Relaxed surfaces of Na4OAg2 (P4/nmm)

Miller indices refer to the conventional cell with roughly a = 4.0 Å, c = 15.3 Å. A slab's termination, or an adsorbate's site, needn't be the most stable one. Unless it was free, the lattice is the bulk crystal's, which may come from another functional.

A (101) slab (12 Ag, 24 Na and 6 O atoms), relaxed in r2SCAN:
42
Lattice="4.0463 0 0 0 15.7606 0 0 0 27.0933" pbc="T T F"
Na 1.012 1.62 7.512
Na 1.012 6.678 7.745
Ag 3.035 3.986 8.214
Na 3.035 14.461 8.822
O 1.012 0.042 9.284
Ag 3.035 8.76 9.289
Na 1.012 11.437 9.382
Na 3.035 1.313 9.564
Ag 1.012 3.712 10.109
Na 3.035 6.064 10.291
O 3.035 12.707 10.311
Na 1.012 13.917 10.739
Ag 1.012 8.428 11.152
Na 1.012 0.816 11.524
Na 3.035 10.828 11.606
Ag 3.035 3.175 12.068
Na 1.012 5.558 12.484
Na 3.035 13.431 12.598
Ag 3.035 7.815 13.054
O 1.012 14.764 13.054
Na 3.035 0.28 13.485
Na 1.012 10.286 13.608
Ag 1.012 2.752 14.039
O 3.035 11.563 14.039
Na 1.012 12.896 14.495
Na 3.035 5.008 14.609
Ag 1.012 7.391 15.026
Na 1.012 15.499 15.488
Na 3.035 9.751 15.57
Ag 3.035 2.139 15.942
Na 3.035 12.41 16.354
Na 1.012 4.502 16.803
O 1.012 13.62 16.782
Ag 3.035 6.854 16.984
Na 1.012 9.254 17.53
Na 3.035 14.891 17.712
Ag 1.012 1.806 17.804
O 3.035 10.524 17.81
Na 1.012 11.867 18.272
Ag 1.012 6.58 18.88
Na 3.035 3.888 19.348
Na 3.035 8.947 19.582

A (113) slab (20 Ag, 40 Na and 10 O atoms), relaxed in r2SCAN with the first 26 atoms held:
70
Lattice="5.7223 0 0 2.8611 17.4843 0 0 0 27.2832" pbc="T T F"
O 5.722 9.971 11.723
Ag 2.861 5.189 12.312
Na 1.431 8.062 12.29
Na 4.292 8.062 12.29
Na 1.431 2.421 12.395
Na 4.292 2.421 12.395
Ag 5.722 5.267 12.357
Ag 2.861 17.06 12.434
Na 4.292 14.265 12.501
Na 7.153 14.265 12.501
Ag 5.722 17.139 12.478
O 2.861 12.356 13.067
Na 4.292 10.461 13.642
Na 7.153 10.461 13.642
O 2.861 8.566 14.216
Ag 5.722 3.784 14.805
Ag 2.861 3.862 14.849
Na 1.431 6.658 14.782
Na 4.292 6.658 14.782
Na 1.431 1.017 14.888
Na 4.292 1.017 14.888
Ag 5.722 15.656 14.927
Na 4.292 12.86 14.994
Na 7.153 12.86 14.994
Ag 2.861 15.734 14.971
O 5.722 10.952 15.56
Na 6.633 14.522 6.513
Na 3.373 16.005 7.014
Na 5.526 6.355 7.445
Na 3.565 12.157 7.633
Ag 5.889 17.436 7.792
Ag 5.67 1.212 7.918
O 2.537 14.166 7.983
Na 2.743 2.921 8.272
Na 2.103 8.988 8.911
Na 7.031 12.56 8.992
O 2.97 10.959 9.437
Na 4.257 14.555 9.452
Na 5.601 3.57 9.676
Na 4.792 9.541 9.73
Na 7.05 15.276 9.652
Ag 1.4 6.099 10.025
Ag 1.434 0.326 10.097
Ag 4.208 6.194 10.059
Ag 4.281 0.631 10.211
O 5.842 13.549 10.747
Na 4.357 11.803 11.128
Na 7.292 11.534 11.262
Na 4.152 9.389 16.021
Na 7.088 9.119 16.155
O 5.602 7.374 16.536
Ag 4.302 2.807 17.073
Ag 1.427 3.112 17.186
Ag 7.237 14.728 17.224
Ag 4.323 14.824 17.259
Na 4.395 5.646 17.632
Na 6.653 11.382 17.553
Na 5.844 17.352 17.608
Na 1.465 6.368 17.831
O 2.752 9.963 17.846
Na 4.414 8.362 18.291
Na 3.619 11.934 18.372
Na 0.118 0.518 19.012
O 3.185 6.757 19.3
Ag 2.914 2.226 19.365
Ag 5.556 3.487 19.491
Na 2.157 8.766 19.65
Na 5.919 14.567 19.838
Na 2.349 4.918 20.27
Na 4.811 6.401 20.771

A (111) slab (16 Ag, 32 Na and 8 O atoms), relaxed in r2SCAN with the first 18 atoms held:
56
Lattice="5.7223 0 0 2.8611 15.4988 0 0 0 26.0679" pbc="T T F"
O 5.722 12.833 11.375
Na 1.431 6.429 11.628
Na 4.292 6.429 11.628
O 5.722 0.025 11.881
Na 4.292 11.208 12.526
Na 7.153 11.208 12.526
Ag 2.861 3.747 12.58
Ag 5.722 3.835 12.596
Na 4.292 13.914 13.034
Na 7.153 13.914 13.034
Na 1.431 1.122 13.542
Na 4.292 1.122 13.542
Ag 2.861 8.494 13.471
Ag 5.722 8.583 13.488
O 2.861 12.305 14.187
Na 1.431 5.901 14.44
Na 4.292 5.901 14.44
O 5.722 14.995 14.693
Na 3.133 11.834 7.481
Na 6.682 5.729 7.637
Na 6.455 14.488 7.596
Na 3.059 2.304 7.907
Na 3.577 15.439 7.952
Ag 7.374 9.01 8.359
Ag 4.574 9.486 8.422
Na 3.801 6.757 8.549
O 8.175 13.577 8.603
O 2.651 0.392 9.117
Na 6.627 11.795 9.563
Ag 5.334 4.226 9.841
Ag 2.476 4.325 9.917
Na 4.104 13.925 10.209
Na 6.994 14.448 10.343
Na 1.291 1.47 10.604
Na 4.19 1.577 10.597
Ag 3.035 9.053 10.742
Ag 5.899 8.958 10.762
Ag 5.548 3.277 15.326
Ag 2.685 3.372 15.306
Na 4.393 10.752 15.471
Na 7.292 10.86 15.464
Na 4.45 13.38 15.724
Na 7.341 13.903 15.859
Ag 6.108 8.005 16.151
Ag 3.249 8.103 16.227
Na 1.956 0.535 16.505
O 5.933 11.938 16.951
Na 4.783 5.573 17.519
O 3.269 14.251 17.465
Ag 4.009 2.843 17.646
Ag 1.21 3.32 17.709
Na 7.867 12.389 18.116
Na 5.524 10.025 18.161
Na 1.901 6.6 18.431
Na 4.989 13.34 18.472
Na 5.45 0.496 18.586

A (001) slab (4 Ag, 8 Na and 2 O atoms), relaxed in r2SCAN:
14
Lattice="4.0463 0 0 0 4.0463 0 0 0 30.0524" pbc="T T F"
Na 3.035 1.012 7.595
Ag 1.012 1.012 9.829
Ag 3.035 3.035 9.909
Na 3.035 1.012 12.269
Na 1.012 3.035 12.265
O 1.012 1.012 13.67
Na 3.035 1.012 15.027
Na 1.012 3.035 15.025
O 3.035 3.035 16.383
Na 3.035 1.012 17.787
Na 1.012 3.035 17.783
Ag 1.012 1.012 20.144
Ag 3.035 3.035 20.223
Na 1.012 3.035 22.458

A (102) slab (24 Ag, 48 Na and 12 O atoms), relaxed in r2SCAN with the first 36 atoms held:
84
Lattice="8.0925 0 0 0 17.2486 0 0 0 25.9772" pbc="T T F"
Na 3.035 10.545 10.803
Na 7.081 10.545 10.803
Ag 1.012 2.26 10.983
Ag 5.058 2.26 10.983
Ag 3.035 7.395 11.421
Ag 7.081 7.395 11.421
Na 1.012 16.358 11.601
Na 5.058 16.358 11.601
Na 3.035 4.353 12.095
Na 7.081 4.353 12.095
Na 3.035 12.977 12.095
Na 7.081 12.977 12.095
Na 1.012 9.596 12.59
Na 5.058 9.596 12.59
Ag 3.035 1.231 12.728
Ag 7.081 1.231 12.728
O 1.012 14.186 12.737
O 5.058 14.186 12.737
Ag 1.012 6.525 13.249
Ag 5.058 6.525 13.249
O 3.035 10.819 13.24
O 7.081 10.819 13.24
Na 3.035 15.409 13.387
Na 7.081 15.409 13.387
Na 1.012 3.404 13.882
Na 5.058 3.404 13.882
Na 1.012 12.028 13.882
Na 5.058 12.028 13.882
Na 3.035 8.647 14.377
Na 7.081 8.647 14.377
Ag 1.012 0.361 14.557
Ag 5.058 0.361 14.557
Ag 3.035 5.497 14.994
Ag 7.081 5.497 14.994
Na 1.012 14.46 15.174
Na 5.058 14.46 15.174
Na 7.047 4.982 6.799
Na 5.041 17.245 7.445
Na 1.031 0.016 7.46
Na 3.065 7.854 7.76
Ag 0.333 2.774 8.391
Ag 5.714 2.751 8.379
Ag 7.067 7.512 8.45
Na 3.034 14.673 8.661
Na 7.084 14.722 8.707
Na 1.002 11.64 8.784
Na 5.07 11.64 8.787
Ag 3.029 2.924 9.143
O 1.027 15.912 9.289
O 5.049 15.91 9.288
Na 3.042 0.05 9.695
Na 7.079 0.193 9.675
Na 5.028 5.437 9.662
Na 1.045 5.45 9.65
Ag 1.074 8.483 9.844
O 3.037 12.638 9.767
O 7.081 12.639 9.77
Ag 4.996 8.477 9.867
Na 1.017 13.837 10.412
Na 5.054 13.837 10.411
Na 3.029 11.168 15.565
Na 7.085 11.168 15.566
Ag 2.972 16.522 16.133
Ag 7.143 16.528 16.11
O 1.009 12.368 16.21
O 5.058 12.366 16.207
Na 3.001 2.307 16.327
Na 7.111 2.319 16.315
Na 5.06 7.564 16.302
Na 1.004 7.706 16.282
O 3.02 9.093 16.688
O 7.09 9.095 16.689
Ag 1.017 4.832 16.834
Na 3.044 13.365 17.193
Na 7.069 13.365 17.19
Na 1.012 10.332 17.316
Na 5.055 10.284 17.27
Ag 5.071 0.244 17.527
Ag 3.713 4.982 17.586
Ag 6.425 5.006 17.599
Na 0.981 17.151 18.218
Na 3.015 7.741 18.517
Na 7.098 7.761 18.533
Na 5.091 2.775 19.179
